Relaxed surfaces of HfSn2S3Se (Pnma)

Miller indices refer to the conventional cell with roughly a = 12.2 Å, b = 3.8 Å, c = 14.7 Å. A slab's termination, or an adsorbate's site, needn't be the most stable one. Unless it was free, the lattice is the bulk crystal's, which may come from another functional.

A (001) slab (4 Hf, 12 S, 4 Se and 8 Sn atoms), relaxed in r2SCAN+rVV10:
28
Lattice="3.8035 0 0 0 12.4403 0 0 0 31.6669" pbc="T T F"
Sn 0.951 7.885 7.684
Se 2.853 9.629 8.456
S 0.951 6.783 9.991
Sn 0.951 12.042 10.233
Hf 2.853 8.295 10.844
S 2.853 0.698 11.546
S 0.951 9.833 11.683
S 0.951 3.684 12.639
S 2.853 7.064 12.998
Hf 2.853 2.253 13.559
Sn 0.951 5.814 14.235
S 0.951 0.767 14.523
Sn 2.853 10.548 14.757
Se 0.951 8.853 15.809
Se 2.853 3.587 15.858
Sn 0.951 1.893 16.91
S 2.853 11.673 17.144
Sn 2.853 6.627 17.432
Hf 0.951 10.188 18.107
S 0.951 5.376 18.668
S 2.853 8.756 19.028
S 2.853 2.608 19.984
S 0.951 11.742 20.12
Hf 0.951 4.145 20.823
Sn 2.853 0.399 21.434
S 2.853 5.657 21.676
Se 0.951 2.811 23.211
Sn 2.853 4.556 23.983

A (101) slab (8 Hf, 24 S, 8 Se and 16 Sn atoms), relaxed in r2SCAN+rVV10:
56
Lattice="3.8035 0 0 0 19.0753 0 0 0 34.1809" pbc="T T F"
S 2.853 1.275 7.651
Sn 0.951 15.644 8.698
Sn 2.853 5.78 8.965
Hf 0.951 1.572 9.141
S 0.951 4.096 9.16
Se 0.951 8.608 9.559
Se 0.951 18.032 9.96
S 2.853 14.675 10.121
Sn 2.853 10.459 10.224
S 2.853 1.776 11.047
S 2.853 6.14 11.61
Sn 2.853 18.391 11.947
Hf 0.951 7.771 12.102
S 0.951 12.452 12.1
S 2.853 9.463 12.613
Hf 2.853 14.113 12.627
Sn 0.951 3.36 12.976
S 0.951 15.745 13.14
S 0.951 0.901 13.906
S 0.951 7.167 14.536
Sn 0.951 11.355 14.532
Se 2.853 3.784 15.012
Se 2.853 13.249 15.129
Hf 2.853 1.236 15.615
Sn 0.951 16.049 15.843
S 2.853 17.769 15.852
Sn 2.853 6.871 16.254
S 2.853 9.5 16.857
S 0.951 1.462 17.324
Sn 0.951 4.091 17.927
S 0.951 12.269 18.329
Sn 2.853 13.988 18.338
Hf 0.951 9.727 18.566
Se 0.951 16.788 19.052
Se 0.951 7.178 19.169
S 2.853 3.795 19.645
Sn 2.853 18.682 19.649
S 2.853 10.061 20.275
S 2.853 14.293 21.041
Sn 2.853 7.602 21.205
S 0.951 1.499 21.568
Hf 0.951 15.925 21.553
Hf 2.853 3.191 22.078
S 2.853 17.585 22.081
Sn 0.951 11.646 22.234
S 0.951 4.822 22.571
S 0.951 9.186 23.134
Sn 0.951 0.503 23.957
S 0.951 15.363 24.06
Se 2.853 12.006 24.22
Se 2.853 2.355 24.622
S 2.853 6.866 25.021
Hf 2.853 9.39 25.04
Sn 0.951 5.182 25.216
Sn 2.853 14.393 25.483
S 0.951 9.687 26.53
